Relaxed structures from a DFT study of interstitial Pd at the extrinsic stacking fault on (111) in Ge (Fd-3m)

They can include metastable forms, forms that only their symmetry keeps from distorting, and reference structures, such as a clean host or a free molecule. Many lattices were held, and may come from another functional. Learned potentials proposed many of the starting structures, and made any amorphous part.

A periodic cell with the fault and a point defect at one site (168 Ge and 1 Pd atoms), relaxed in r2SCAN:
169
Lattice="12.0491 -6.9566 0 0 13.9131 0 0 0 22.9983" pbc="T T T"
Ge 6.029 -3.478 2.433
Ge 10.041 -3.477 2.434
Ge 0 0 2.434
Ge 4.015 -0.007 2.428
Ge 8.032 0.002 2.434
Ge 12.042 0.004 2.428
Ge 2.009 3.48 2.435
Ge 6.025 3.478 2.436
Ge 10.043 3.484 2.433
Ge 4.016 6.958 2.435
Ge 8.035 6.958 2.433
Ge 2.008 10.434 2.434
Ge 6.025 -1.16 3.249
Ge 10.038 -1.157 3.25
Ge 0.001 2.32 3.247
Ge 4.018 2.31 3.244
Ge 8.037 2.322 3.248
Ge 2.001 5.804 3.243
Ge 6.028 5.8 3.248
Ge -0.001 9.277 3.249
Ge 4.021 9.279 3.248
Ge 8.036 -4.638 3.255
Ge 10.042 5.801 3.255
Ge 2.008 12.751 3.25
Ge 12.045 -4.64 5.702
Ge 6.025 -1.161 5.706
Ge 10.032 -1.159 5.705
Ge 4.013 2.296 5.698
Ge 8.041 2.322 5.703
Ge 12.047 2.322 5.705
Ge 1.986 5.806 5.698
Ge 6.027 5.8 5.704
Ge 10.038 5.803 5.714
Ge 4.023 9.282 5.703
Ge 8.035 9.272 5.714
Ge 2.004 12.747 5.706
Ge 10.046 -5.794 6.545
Ge 4.017 -2.314 6.534
Ge 8.029 -2.322 6.533
Ge 12.035 -2.322 6.522
Ge 1.998 1.15 6.522
Ge 6.039 1.159 6.52
Ge 10.045 1.159 6.533
Ge 3.999 4.629 6.457
Ge 8.034 4.638 6.534
Ge 12.044 4.638 6.533
Ge 2.014 8.13 6.519
Ge 6.025 8.118 6.534
Ge 4.077 4.675 8.901
Ge 10.085 -5.771 9.029
Ge 4.026 -2.303 9.015
Ge 8.032 -2.323 9.013
Ge 12.041 -2.287 8.998
Ge 2.032 1.139 8.998
Ge 6.116 1.145 8.997
Ge 10.059 1.162 9.015
Ge 12.044 4.641 9.013
Ge 8.058 4.662 9.014
Ge 6.057 8.128 9.014
Ge 2.04 8.206 8.995
Ge 8.06 -4.633 9.84
Ge 6.036 -1.16 9.841
Ge 10.026 -1.157 9.831
Ge 4.09 2.224 9.773
Ge 8.075 2.347 9.849
Ge 6.042 5.809 9.816
Ge 10.057 5.82 9.841
Ge 1.958 5.914 9.772
Ge 0.004 9.289 9.841
Ge 4.061 9.3 9.849
Ge 2.002 12.742 9.831
Ge 0.055 2.352 9.856
Pd 2.961 4.037 11.042
Ge 12.033 -4.646 12.323
Ge 6.02 -1.168 12.296
Ge 10.002 -1.183 12.287
Ge 8.046 2.319 12.304
Ge 12.038 2.321 12.296
Ge 5.975 5.77 12.281
Ge 10.016 5.794 12.295
Ge 4.023 9.289 12.305
Ge 8.017 9.257 12.295
Ge 1.968 12.733 12.287
Ge 4.064 2.221 12.356
Ge 1.943 5.895 12.357
Ge 6.029 -3.478 13.122
Ge 10.016 -3.499 13.122
Ge 3.985 -0.075 13.134
Ge 8.016 0 13.12
Ge 11.965 0.013 13.136
Ge 6.032 3.452 13.134
Ge 10.042 3.484 13.122
Ge 7.993 6.935 13.107
Ge 12.018 6.946 13.122
Ge 3.997 6.978 13.135
Ge 1.999 10.421 13.119
Ge 1.95 3.447 13.242
Ge 6.03 -3.477 15.602
Ge 10.04 -3.477 15.601
Ge 0 -0.001 15.601
Ge 4.011 -0.013 15.613
Ge 8.03 0.002 15.601
Ge 12.035 0.002 15.613
Ge 6.039 3.482 15.611
Ge 10.045 3.482 15.602
Ge 4.027 6.967 15.612
Ge 8.029 6.955 15.591
Ge 2.008 10.432 15.601
Ge 2.026 3.489 15.685
Ge 12.046 -4.64 16.432
Ge 6.027 -1.16 16.429
Ge 10.034 -1.161 16.432
Ge 4.041 2.31 16.438
Ge 8.042 2.319 16.429
Ge 2.012 5.823 16.438
Ge 6.029 5.8 16.433
Ge 10.039 5.802 16.422
Ge 0 9.278 16.429
Ge 4.021 9.283 16.429
Ge 8.036 9.272 16.422
Ge 2.003 12.749 16.432
Ge 12.046 -4.64 18.888
Ge 6.026 -1.16 18.885
Ge 10.037 -1.161 18.887
Ge 4.025 2.314 18.892
Ge 8.036 2.318 18.885
Ge 2.008 5.807 18.893
Ge 6.025 5.797 18.888
Ge 10.038 5.799 18.88
Ge 0 9.277 18.885
Ge 4.017 9.279 18.885
Ge 8.032 9.273 18.88
Ge 2.004 12.751 18.887
Ge 4.017 -2.317 19.701
Ge 8.032 -2.322 19.701
Ge 2.009 1.159 19.7
Ge 6.032 1.157 19.708
Ge 10.042 1.159 19.701
Ge 0 4.639 19.7
Ge 4.016 4.638 19.701
Ge 8.034 4.638 19.701
Ge 12.045 4.639 19.701
Ge 2.01 8.124 19.708
Ge 6.025 8.117 19.701
Ge 10.039 8.115 19.703
Ge 10.041 -5.797 22.159
Ge 4.017 -2.32 22.157
Ge 8.033 -2.32 22.158
Ge 2.008 1.159 22.157
Ge 6.027 1.158 22.162
Ge 10.04 1.161 22.157
Ge 0 4.638 22.158
Ge 4.016 4.638 22.158
Ge 8.033 4.638 22.158
Ge 2.009 8.119 22.162
Ge 6.025 8.117 22.158
Ge -0.001 11.595 22.157
Ge 6.027 -3.478 22.976
Ge 10.041 -3.478 22.976
Ge 0 0 22.976
Ge 4.017 -0.002 22.972
Ge 8.035 -0.001 22.976
Ge 12.047 0.002 22.972
Ge 2.009 3.479 22.976
Ge 6.026 3.479 22.976
Ge 10.042 3.481 22.976
Ge 4.017 6.958 22.976
Ge 8.033 6.957 22.975
Ge 2.008 10.437 22.976

A periodic cell with the fault and a point defect at one site (168 Ge and 1 Pd atoms), relaxed in r2SCAN:
169
Lattice="12.0491 -6.9566 0 0 13.9131 0 0 0 22.9983" pbc="T T T"
Ge 0.001 0 0.003
Ge 6.017 -3.474 2.426
Ge 10.042 -3.471 2.42
Ge 4.022 -0.006 2.421
Ge 8.033 0 2.437
Ge 2.006 3.486 2.42
Ge 6.031 3.482 2.426
Ge 10.033 3.476 2.42
Ge 0 6.948 2.426
Ge 4.016 6.957 2.437
Ge 8.027 6.951 2.42
Ge 2.015 10.432 2.42
Ge 0 0 2.473
Ge 8.03 -4.637 3.219
Ge 2.026 -1.17 3.25
Ge 0 2.341 3.249
Ge 4.018 2.32 3.219
Ge 10.023 5.787 3.248
Ge 0 9.273 3.219
Ge 6.026 -1.159 3.256
Ge 10.041 -1.159 3.256
Ge 8.033 2.318 3.256
Ge 2.009 5.798 3.256
Ge 6.024 5.797 3.256
Ge 4.017 9.275 3.256
Ge 12.046 -4.531 5.696
Ge 6.029 -1.154 5.717
Ge 10.036 -1.163 5.717
Ge 12.045 2.239 5.669
Ge 8.034 2.315 5.717
Ge 4.08 2.356 5.67
Ge 9.951 5.745 5.695
Ge 2.015 5.798 5.717
Ge 6.021 5.801 5.717
Ge 4.011 9.273 5.717
Ge 7.962 9.311 5.669
Ge 2.098 12.697 5.696
Pd 0 0.001 6.363
Ge 8.03 -2.309 6.539
Ge 10.029 1.148 6.539
Ge 6.037 1.157 6.539
Ge 4.02 4.65 6.539
Ge 2.015 8.109 6.539
Ge 6.009 8.112 6.539
Ge 9.916 -5.723 6.559
Ge 4.06 -2.341 6.576
Ge 2.131 1.231 6.561
Ge 7.993 4.616 6.576
Ge 0.002 4.687 6.576
Ge 0.002 11.449 6.559
Ge 10.012 -5.78 9.029
Ge 4.018 -2.319 9.047
Ge 8.03 -2.321 9.023
Ge 2.037 1.176 9.031
Ge 6.025 1.163 9.023
Ge 10.044 1.158 9.022
Ge 0 4.639 9.047
Ge 4.019 4.636 9.023
Ge 8.032 4.637 9.047
Ge 2.005 8.115 9.023
Ge 6.025 8.119 9.023
Ge 0 11.561 9.03
Ge 2 -1.155 9.834
Ge 6.027 -1.156 9.849
Ge 10.035 -1.159 9.848
Ge -0.001 2.31 9.834
Ge 8.034 2.314 9.848
Ge 2.013 5.798 9.849
Ge 6.021 5.801 9.848
Ge 10.048 5.802 9.833
Ge 4.014 9.27 9.849
Ge 8.016 -4.629 9.869
Ge 4.032 2.328 9.869
Ge -0.001 9.257 9.869
Ge 8.024 -4.632 12.315
Ge 2.008 -1.158 12.29
Ge 6.027 -1.156 12.302
Ge 10.04 -1.159 12.302
Ge 0.001 2.318 12.29
Ge 4.027 2.325 12.315
Ge 8.036 2.317 12.302
Ge 2.012 5.798 12.302
Ge 6.025 5.8 12.302
Ge 10.044 5.799 12.289
Ge 0.001 9.265 12.315
Ge 4.016 9.274 12.302
Ge 6.018 -3.474 13.129
Ge 10.042 -3.48 13.119
Ge 0 0 13.115
Ge 4.015 0 13.118
Ge 8.033 0 13.125
Ge 2.008 3.477 13.118
Ge 6.032 3.483 13.129
Ge 10.042 3.48 13.118
Ge 0.001 6.948 13.129
Ge 4.017 6.957 13.126
Ge 8.035 6.957 13.118
Ge 2.008 10.436 13.119
Ge 6.023 -3.477 15.606
Ge 10.042 -3.479 15.598
Ge 0 0 15.594
Ge 4.015 0 15.598
Ge 8.033 0 15.603
Ge 2.008 3.477 15.598
Ge 6.027 3.48 15.606
Ge 10.042 3.48 15.598
Ge 0 6.954 15.606
Ge 4.017 6.957 15.603
Ge 8.034 6.956 15.598
Ge 2.008 10.436 15.598
Ge 8.035 -4.638 16.422
Ge 2.008 -1.158 16.42
Ge 6.024 -1.157 16.422
Ge 10.041 -1.161 16.422
Ge 0.001 2.318 16.42
Ge 4.017 2.319 16.422
Ge 8.036 2.32 16.422
Ge 2.01 5.795 16.422
Ge 6.027 5.8 16.422
Ge 10.043 5.798 16.42
Ge 0.001 9.277 16.422
Ge 4.015 9.276 16.422
Ge 8.034 -4.639 18.88
Ge 2.007 -1.158 18.877
Ge 6.023 -1.158 18.877
Ge 10.04 -1.162 18.877
Ge 0 2.317 18.877
Ge 4.016 2.318 18.88
Ge 8.035 2.319 18.877
Ge 2.009 5.795 18.877
Ge 6.026 5.799 18.877
Ge 10.043 5.798 18.877
Ge 0 9.277 18.88
Ge 4.014 9.275 18.877
Ge 10.044 -5.798 19.7
Ge 4.015 -2.318 19.691
Ge 8.031 -2.318 19.693
Ge 2.007 1.158 19.7
Ge 6.027 1.161 19.693
Ge 10.042 1.157 19.693
Ge 0.001 4.636 19.691
Ge 4.02 4.639 19.693
Ge 8.035 4.639 19.691
Ge 2.008 8.113 19.693
Ge 6.023 8.118 19.693
Ge 0.001 11.597 19.7
Ge 4.013 -2.318 22.146
Ge 8.029 -2.317 22.15
Ge 10.041 1.155 22.15
Ge 0 4.634 22.146
Ge 8.035 4.639 22.146
Ge 2.008 8.111 22.15
Ge 10.045 -5.799 22.159
Ge 2.005 1.157 22.16
Ge 6.028 1.161 22.15
Ge 4.02 4.64 22.15
Ge 6.021 8.118 22.15
Ge 0 11.598 22.159
Ge 6.02 -3.475 22.967
Ge 10.037 -3.476 22.963
Ge 4.021 0.002 22.964
Ge 8.034 0 22.974
Ge 2.012 3.481 22.964
Ge 6.03 3.481 22.967
Ge 10.041 3.474 22.963
Ge 0.001 6.95 22.967
Ge 4.017 6.957 22.974
Ge 8.029 6.958 22.963
Ge 2.009 10.43 22.963

A periodic cell with the fault and a point defect at one site (168 Ge and 1 Pd atoms), relaxed in r2SCAN:
169
Lattice="12.0491 -6.9566 0 0 13.9131 0 0 0 22.9983" pbc="T T T"
Pd 0.904 1.798 1.163
Ge 6.01 -3.46 2.436
Ge 3.972 0.025 2.422
Ge 8.009 0.004 2.437
Ge 12.01 0.021 2.427
Ge 6.037 3.479 2.448
Ge 10.03 3.478 2.437
Ge 4.012 6.967 2.437
Ge 7.995 6.98 2.427
Ge 2.014 10.423 2.447
Ge 10.026 -3.47 2.467
Ge 2.056 3.572 2.501
Ge 11.993 6.869 2.501
Ge 5.989 -1.139 3.247
Ge 8.01 -4.62 3.261
Ge 10.014 -1.148 3.26
Ge 4.026 2.341 3.271
Ge 8.035 2.314 3.261
Ge 12.041 2.332 3.258
Ge 6.01 5.798 3.258
Ge 9.963 5.787 3.27
Ge 1.979 5.871 3.27
Ge 4.022 9.277 3.261
Ge 1.994 12.735 3.272
Ge 11.998 -4.605 3.385
Ge 8.029 -4.636 5.719
Ge 6.017 -1.157 5.709
Ge 10.037 -1.159 5.718
Ge 4.031 2.319 5.726
Ge 8.034 2.315 5.72
Ge 12.048 2.32 5.718
Ge 2.003 5.81 5.727
Ge 6.022 5.796 5.718
Ge 10.026 5.794 5.727
Ge 4.019 9.274 5.719
Ge 2.014 12.739 5.726
Ge 0.016 2.308 5.805
Ge 4.022 -2.324 6.548
Ge 8.027 -2.316 6.535
Ge 6.031 1.156 6.549
Ge 10.043 1.159 6.542
Ge 4.013 4.641 6.54
Ge 8.025 4.631 6.549
Ge 12.044 4.639 6.54
Ge 2.009 8.126 6.549
Ge 6.025 8.114 6.542
Ge 2.037 1.142 6.556
Ge 0 4.65 6.555
Ge 10.03 8.11 6.556
Ge 4.018 -2.32 9.026
Ge 8.03 -2.317 9.017
Ge 12.046 -2.31 9.032
Ge 2.014 1.156 9.032
Ge 6.026 1.158 9.026
Ge 10.041 1.161 9.02
Ge 4.013 4.64 9.02
Ge 8.026 4.636 9.026
Ge 12.045 4.64 9.02
Ge 2.006 8.122 9.027
Ge 6.023 8.115 9.021
Ge 10.032 8.115 9.032
Ge 8.026 -4.634 9.844
Ge 12.047 -4.637 9.839
Ge 6.023 -1.16 9.844
Ge 10.034 -1.156 9.844
Ge 4.018 2.321 9.846
Ge 8.032 2.318 9.844
Ge 12.045 2.322 9.843
Ge 2.007 5.802 9.845
Ge 6.02 5.798 9.844
Ge 10.036 5.794 9.845
Ge 4.016 9.275 9.844
Ge 2.006 12.749 9.845
Ge 8.03 -4.635 12.295
Ge 2.009 -1.161 12.297
Ge 6.026 -1.159 12.295
Ge 10.038 -1.156 12.295
Ge 0.001 2.319 12.293
Ge 4.02 2.321 12.297
Ge 8.035 2.319 12.295
Ge 2.012 5.799 12.296
Ge 6.026 5.799 12.295
Ge 10.043 5.795 12.296
Ge -0.001 9.275 12.295
Ge 4.019 9.275 12.295
Ge 6.023 -3.477 13.116
Ge 10.039 -3.477 13.109
Ge 0 0 13.114
Ge 4.018 -0.001 13.115
Ge 8.03 0.001 13.116
Ge 2.009 3.479 13.115
Ge 6.028 3.48 13.112
Ge 10.041 3.477 13.117
Ge 0 6.955 13.112
Ge 4.018 6.957 13.117
Ge 8.035 6.958 13.112
Ge 2.009 10.431 13.112
Ge 6.023 -3.478 15.594
Ge 10.037 -3.476 15.586
Ge 0.003 -0.002 15.594
Ge 4.021 -0.003 15.594
Ge 8.031 0.001 15.594
Ge 2.011 3.477 15.594
Ge 6.03 3.481 15.589
Ge 10.043 3.475 15.595
Ge 0.002 6.951 15.59
Ge 4.021 6.956 15.595
Ge 8.039 6.958 15.59
Ge 2.009 10.428 15.588
Ge 8.032 -4.636 16.41
Ge 12.045 -4.635 16.406
Ge 6.029 -1.161 16.421
Ge 10.039 -1.158 16.409
Ge 4.025 2.32 16.407
Ge 8.035 2.319 16.416
Ge 2.014 5.796 16.415
Ge 6.033 5.8 16.409
Ge 10.045 5.794 16.415
Ge 0.003 9.268 16.409
Ge 4.017 9.275 16.416
Ge 2.013 12.746 16.406
Ge 8.027 -4.634 18.865
Ge 12.024 -4.623 18.86
Ge 6.031 -1.163 18.881
Ge 10.035 -1.156 18.864
Ge 4.025 2.32 18.861
Ge 8.032 2.32 18.873
Ge 2.013 5.796 18.873
Ge 6.034 5.803 18.864
Ge 10.044 5.793 18.873
Ge 0 9.264 18.864
Ge 4.015 9.276 18.872
Ge 2.011 12.745 18.861
Ge 1.992 1.169 19.621
Ge 4.021 -2.319 19.693
Ge 8.041 -2.323 19.702
Ge 12.043 -2.305 19.681
Ge 6.028 1.157 19.693
Ge 10.038 1.159 19.689
Ge 4.032 4.639 19.677
Ge 8.036 4.637 19.692
Ge 2.011 8.114 19.692
Ge 6.024 8.119 19.689
Ge 10.027 8.115 19.681
Ge 0.007 11.581 19.676
Ge 2.063 1.127 22.046
Ge 10.035 1.155 22.148
Ge 0.023 4.66 22.136
Ge 4.112 4.654 22.133
Ge 6.024 8.122 22.148
Ge 10.033 8.086 22.136
Ge 0.033 11.502 22.133
Ge 4.046 -2.328 22.152
Ge 8.074 -2.343 22.166
Ge 6.047 1.138 22.152
Ge 8.051 4.637 22.152
Ge 2.018 8.1 22.152
Ge 2.087 3.576 22.903
Ge 12.003 6.839 22.904
Ge 6.051 -3.482 22.975
Ge 10.096 -3.509 22.993
Ge 4.033 -0.009 22.953
Ge 8.049 -0.02 22.975
Ge 12.044 0.012 22.966
Ge 6.069 3.452 22.986
Ge 10.046 3.464 22.975
Ge 4.031 6.96 22.975
Ge 8.02 6.956 22.965
Ge 2.053 10.41 22.986

A periodic cell with the fault and a point defect at one site (168 Ge and 1 Pd atoms), relaxed in r2SCAN:
169
Lattice="12.0491 -6.9566 0 0 13.9131 0 0 0 22.9983" pbc="T T T"
Ge 10.009 -3.46 2.402
Ge 4.148 -0.076 2.431
Ge 8.052 0.007 2.435
Ge 12.04 0.012 2.436
Pd 2.009 1.16 2.448
Ge 6.053 3.497 2.402
Ge 10.035 3.465 2.435
Ge 2.008 3.633 2.432
Ge 11.919 6.884 2.431
Ge 4.03 6.973 2.436
Ge 8.017 6.962 2.435
Ge 2.006 10.4 2.402
Ge 6.029 10.424 2.436
Ge 11.977 -4.591 3.277
Ge 6.105 -1.199 3.307
Ge 10.048 -1.158 3.254
Ge 8.032 2.318 3.254
Ge 12.045 2.323 3.254
Ge 4.088 2.363 3.277
Ge 6.021 5.8 3.254
Ge 9.967 5.757 3.306
Ge 2.012 5.89 3.307
Ge 4.02 9.284 3.254
Ge 8.033 9.273 3.253
Ge 2.011 12.669 3.277
Ge 8.033 -4.637 5.715
Ge 12.036 -4.629 5.722
Ge 10.041 -1.159 5.715
Ge 4.029 2.328 5.723
Ge 8.033 2.319 5.716
Ge 6.025 5.799 5.716
Ge -0.001 9.277 5.716
Ge 4.016 9.278 5.716
Ge 2.008 12.74 5.722
Ge 6.03 -1.161 5.754
Ge 2.009 5.805 5.754
Ge 10.036 5.795 5.753
Ge 2.009 1.161 6.512
Ge 10.042 1.16 6.538
Ge 6.025 8.118 6.538
Ge 10.037 -5.791 6.552
Ge 8.042 -2.323 6.552
Ge 12.044 -2.316 6.552
Ge 6.029 1.166 6.553
Ge 4.023 4.642 6.553
Ge 8.025 4.634 6.551
Ge 2.009 8.128 6.553
Ge 0.002 11.59 6.553
Ge 4.015 11.59 6.553
Ge 10.039 -5.796 9.028
Ge 4.02 -2.32 9.029
Ge 8.038 -2.32 9.029
Ge 2.01 1.161 9
Ge 6.03 1.161 9.029
Ge 10.042 1.16 9.02
Ge 0.001 4.642 9.028
Ge 4.019 4.642 9.029
Ge 8.03 4.637 9.029
Ge 2.009 8.122 9.03
Ge 6.025 8.117 9.02
Ge 0 11.593 9.029
Ge 8.031 -4.638 9.847
Ge 2.009 -1.156 9.838
Ge 6.028 -1.159 9.846
Ge 10.042 -1.157 9.848
Ge 0.003 2.318 9.837
Ge 4.015 2.318 9.838
Ge 8.035 2.319 9.848
Ge 12.048 2.319 9.848
Ge 2.009 5.8 9.846
Ge 6.026 5.8 9.848
Ge 10.04 5.797 9.845
Ge 4.019 9.276 9.848
Ge 8.035 -4.635 12.298
Ge 2.012 -1.155 12.292
Ge 6.029 -1.157 12.298
Ge 10.045 -1.157 12.299
Ge 0.006 2.319 12.292
Ge 4.018 2.32 12.292
Ge 8.037 2.321 12.299
Ge 2.012 5.799 12.298
Ge 6.028 5.8 12.299
Ge 10.043 5.799 12.297
Ge 0.003 9.277 12.3
Ge 4.02 9.277 12.299
Ge 6.026 -3.476 13.116
Ge 10.046 -3.479 13.116
Ge 0.003 0.002 13.115
Ge 4.018 0.003 13.115
Ge 8.036 0.002 13.117
Ge 2.011 3.479 13.116
Ge 6.025 3.479 13.116
Ge 10.044 3.481 13.117
Ge 0.003 6.957 13.117
Ge 4.018 6.958 13.117
Ge 8.035 6.959 13.116
Ge 2.01 10.44 13.116
Ge 6.025 -3.475 15.593
Ge 10.045 -3.478 15.597
Ge 0.003 0.003 15.594
Ge 4.017 0.003 15.595
Ge 8.034 0.003 15.594
Ge 2.011 3.478 15.595
Ge 6.025 3.479 15.597
Ge 10.045 3.481 15.593
Ge 0.002 6.957 15.594
Ge 4.019 6.958 15.594
Ge 8.035 6.96 15.593
Ge 2.01 10.44 15.597
Ge 8.033 -4.634 16.412
Ge 2.011 -1.153 16.422
Ge 6.027 -1.156 16.412
Ge 10.042 -1.157 16.413
Ge 0.006 2.32 16.422
Ge 4.017 2.32 16.423
Ge 8.038 2.322 16.413
Ge 2.012 5.798 16.413
Ge 6.029 5.801 16.413
Ge 10.044 5.8 16.412
Ge 0.003 9.276 16.413
Ge 4.019 9.276 16.413
Ge 8.029 -4.632 18.867
Ge 6.024 -1.156 18.867
Ge 10.038 -1.154 18.868
Ge 2.009 -1.15 18.882
Ge 0.006 2.319 18.882
Ge 4.012 2.319 18.883
Ge 8.038 2.324 18.868
Ge 2.009 5.798 18.868
Ge 6.03 5.802 18.868
Ge 10.043 5.801 18.867
Ge 0.001 9.274 18.868
Ge 4.017 9.274 18.868
Ge 10.036 -5.792 19.679
Ge 8.031 -2.314 19.685
Ge 12.046 -2.312 19.68
Ge 2.009 1.163 19.732
Ge 6.032 1.165 19.68
Ge 10.043 1.163 19.692
Ge 4.023 4.645 19.68
Ge 8.038 4.643 19.685
Ge 2.01 8.115 19.685
Ge 6.026 8.119 19.692
Ge 0.001 11.592 19.68
Ge 4.018 11.591 19.679
Ge 8.03 -2.313 22.143
Ge 12.044 -2.305 22.134
Ge 6.037 1.162 22.134
Ge 8.036 4.643 22.143
Ge 12.043 4.631 22.134
Ge 4.022 4.652 22.134
Ge 2.009 8.115 22.143
Ge 10.029 8.118 22.133
Ge 4.024 11.587 22.133
Ge 2.008 1.163 22.213
Ge 10.042 1.163 22.153
Ge 6.025 8.12 22.153
Ge 10.04 -3.474 22.947
Ge 6.027 3.483 22.947
Ge 2.009 10.436 22.947
Ge 6.029 -3.475 22.972
Ge 4.054 -0.019 22.969
Ge 8.036 0.002 22.971
Ge 2.009 3.524 22.97
Ge 10.039 3.481 22.971
Ge 12.013 6.939 22.969
Ge 0.002 6.963 22.972
Ge 4.017 6.963 22.972
Ge 8.031 6.958 22.971

A periodic cell with the fault and a point defect at one site (168 Ge and 1 Pd atoms), relaxed in r2SCAN:
169
Lattice="12.0491 -6.9566 0 0 13.9131 0 0 0 22.9983" pbc="T T T"
Ge 12.034 -6.92 0.001
Ge 6.125 -3.504 0.006
Ge 2.036 3.579 0.008
Ge 2.032 10.406 0
Ge 4.058 0.025 0.057
Ge 10.04 -3.478 2.442
Ge 8.03 0.003 2.44
Ge 12.042 0.001 2.445
Ge 6.024 3.478 2.442
Ge 10.045 3.482 2.431
Ge 4.014 6.958 2.443
Ge 8.027 6.952 2.444
Ge 6.036 -3.48 2.461
Ge 3.999 -0.009 2.49
Ge 2.011 3.492 2.463
Ge 12.031 6.957 2.455
Ge 1.998 10.422 2.455
Ge 6.027 -1.158 3.27
Ge 10.036 -1.16 3.261
Ge -0.001 2.322 3.262
Ge 4.017 2.322 3.272
Ge 8.036 2.323 3.254
Ge 12.039 2.316 3.27
Ge 2.004 5.81 3.273
Ge 6.02 5.796 3.262
Ge 10.031 5.793 3.271
Ge 4.018 9.276 3.262
Ge 8.04 9.268 3.271
Ge 1.985 12.743 3.27
Ge 8.037 -4.641 5.726
Ge 6.028 -1.159 5.725
Ge 10.037 -1.16 5.718
Ge 0 2.323 5.72
Ge 4.016 2.325 5.727
Ge 8.032 2.321 5.714
Ge 12.043 2.318 5.725
Ge 2.006 5.805 5.727
Ge 6.02 5.798 5.719
Ge 10.034 5.795 5.726
Ge 4.017 9.277 5.72
Ge 2.001 12.751 5.725
Ge 10.044 -5.798 6.545
Ge 4.016 -2.317 6.539
Ge 8.034 -2.321 6.544
Ge 12.047 -2.315 6.54
Ge 2.007 1.161 6.54
Ge 6.026 1.162 6.54
Ge 10.036 1.159 6.541
Ge 4.014 4.643 6.546
Ge 8.027 4.637 6.542
Ge 12.043 4.637 6.546
Ge 2.007 8.123 6.545
Ge 6.026 8.116 6.54
Ge 10.041 -5.797 9.023
Ge 4.014 -2.318 9.018
Ge 8.033 -2.319 9.021
Ge 12.046 -2.315 9.018
Ge 2.006 1.161 9.019
Ge 6.022 1.161 9.02
Ge 10.035 1.16 9.018
Ge 4.014 4.643 9.023
Ge 8.027 4.637 9.019
Ge 12.045 4.638 9.024
Ge 2.005 8.119 9.023
Ge 6.024 8.116 9.018
Ge 12.047 -4.634 9.838
Ge 6.023 -1.16 9.836
Ge 10.038 -1.158 9.84
Ge 4.012 2.322 9.837
Ge 8.028 2.32 9.841
Ge 12.041 2.318 9.839
Ge 2.003 5.799 9.841
Ge 6.021 5.799 9.842
Ge 10.034 5.796 9.839
Ge 4.016 9.275 9.838
Ge 8.03 9.275 9.839
Ge 2.005 12.754 9.84
Ge 12.044 -4.633 12.289
Ge 2.005 -1.159 12.294
Ge 6.026 -1.161 12.288
Ge 10.039 -1.157 12.291
Ge 4.014 2.325 12.289
Ge 8.029 2.321 12.292
Ge 12.04 2.317 12.29
Ge 2.004 5.796 12.293
Ge 6.023 5.799 12.293
Ge 10.032 5.796 12.289
Ge 4.015 9.272 12.289
Ge 8.028 9.277 12.291
Ge 10.033 -3.476 13.109
Ge 4.02 0.004 13.101
Ge 8.031 0.002 13.11
Ge 12.046 -0.001 13.114
Ge 2.002 3.478 13.116
Ge 6.022 3.48 13.112
Ge 10.035 3.478 13.117
Ge 4.012 6.953 13.111
Ge 8.028 6.959 13.114
Ge 12.037 6.96 13.099
Ge 2.003 10.427 13.1
Ge 6.019 10.434 13.114
Ge 12.032 -6.948 15.575
Ge 10.031 -3.472 15.587
Ge 4.043 0.018 15.577
Ge 8.035 0.003 15.587
Ge 2.001 3.477 15.596
Ge 6.026 3.482 15.589
Ge 10.033 3.476 15.597
Ge 4.014 6.949 15.588
Ge -0.001 6.955 15.592
Ge 8.029 6.959 15.592
Ge 2.005 10.419 15.576
Ge 6.018 10.432 15.594
Ge 2.02 -1.15 16.316
Ge 8.029 -4.636 16.416
Ge 12.035 -4.634 16.411
Ge 6.035 -1.16 16.411
Ge 10.04 -1.156 16.415
Ge 4.019 2.331 16.413
Ge 8.026 2.317 16.422
Ge 12.044 2.317 16.414
Ge 2.006 5.796 16.418
Ge 6.025 5.798 16.416
Ge 10.035 5.796 16.414
Ge 4.011 9.265 16.411
Ge 1.954 12.723 18.736
Ge 11.987 -4.635 18.868
Ge 6.027 -1.174 18.867
Ge 10.037 -1.159 18.873
Ge 4.004 2.331 18.868
Ge 8.003 2.303 18.883
Ge 12.021 2.302 18.872
Ge 1.996 5.784 18.877
Ge 6.022 5.795 18.875
Ge 10.012 5.783 18.872
Ge 3.987 9.221 18.868
Ge 8.014 9.273 18.875
Ge 1.966 1.227 19.647
Ge 4.053 11.525 19.647
Ge 8.037 -2.32 19.686
Ge 12.036 -2.322 19.695
Ge 5.991 1.141 19.706
Ge 10.018 1.152 19.697
Ge 4.017 4.644 19.689
Ge 8.015 4.623 19.697
Ge 12.028 4.627 19.657
Ge 1.974 8.098 19.704
Ge 6.014 8.108 19.695
Ge 10.007 8.098 19.703
Pd 2.709 -0.754 21.051
Ge 8.073 -2.294 22.146
Ge 4.058 4.662 22.148
Ge 0.056 11.628 22.135
Ge 12.047 -2.306 22.155
Ge 6.032 1.165 22.17
Ge 10.049 1.18 22.157
Ge 1.96 1.286 22.231
Ge 8.054 4.636 22.157
Ge 1.996 8.099 22.164
Ge 6.033 8.108 22.155
Ge 10.019 8.116 22.162
Ge 4.102 11.491 22.23
Ge 10.055 -3.48 22.98
Ge 8.047 0.021 22.979
Ge 12.036 0.003 22.984
Ge 6.05 3.482 22.981
Ge 10.082 3.503 22.966
Ge 8.028 6.946 22.983
Ge 4.021 6.971 22.981
